Nb2Pt2GeSi (Pmc21)

Nb2Pt2GeSi was modelled from Nb2Ni2GeSi (Pmc21; itself a constructed crystal) by replacing Ni by Pt.

Structure relaxed by r2SCAN in the program VASP. Relaxed separately: PBEsol (VASP) and the machine-learned potential PET-OMat-S.

Computing times, on virtual CPUs of a shared Intel Xeon server
Method | k-points | One run
r2SCAN (VASP) | 9×5×6 | not given
r2SCAN (GPAW) | 9×5×6 | 6.5 min on 8 CPUs
PBEsol (VASP) | 9×5×6 | not given
OFR2 (VASP) | 9×5×6 | not given
LAK (VASP) | 9×5×6 | not given
PET-OMat-S | n/a | under 1 s on 1 CPU
One run is the wall time to compute the 12-atom cell from scratch, at fixed geometry with those k-points, plus any analysis of its bands, orbitals and charges, which differs between methods.

The density of states is a broadened average over interpolated bands, and can be 20% or more from the value at the Fermi level itself.

data_Nb2Pt2GeSi
_symmetry_space_group_name_H-M 'Pmc21'
_symmetry_Int_Tables_number 26
_cell_length_a 3.85
_cell_length_b 7.486
_cell_length_c 6.504
_cell_angle_alpha 90
_cell_angle_beta 90
_cell_angle_gamma 90
loop_
_atom_site_label
_atom_site_fract_x
_atom_site_fract_y
_atom_site_fract_z
Si1 0.5 0.1257 0.7129
Pt1 0 0.6963 0.1359
Pt2 0.5 0.1726 0.3316
Ge1 0 0.3809 0.2515
Nb1 0 0.0864 0.0099
Nb2 0.5 0.5893 0.4555

At 0 K, PET-OMat-S finds no imaginary vibration in a supercell of 48 atoms.

Property | r2SCAN | PBEsol | PET-OMat-S
Formation energy (eV/atom) | −0.734 | −0.740 | −0.694
Volume per atom (Å³) | 15.62 | 15.36 | 15.87
Bulk modulus (GPa) | n/a | n/a | 204
Density of states within 0.4 eV of E_F (states/eV per atom) | 0.53 | 0.59 | n/a

It has no band gap in r2SCAN, and the states at the Fermi level are mainly Nb d and Pt d.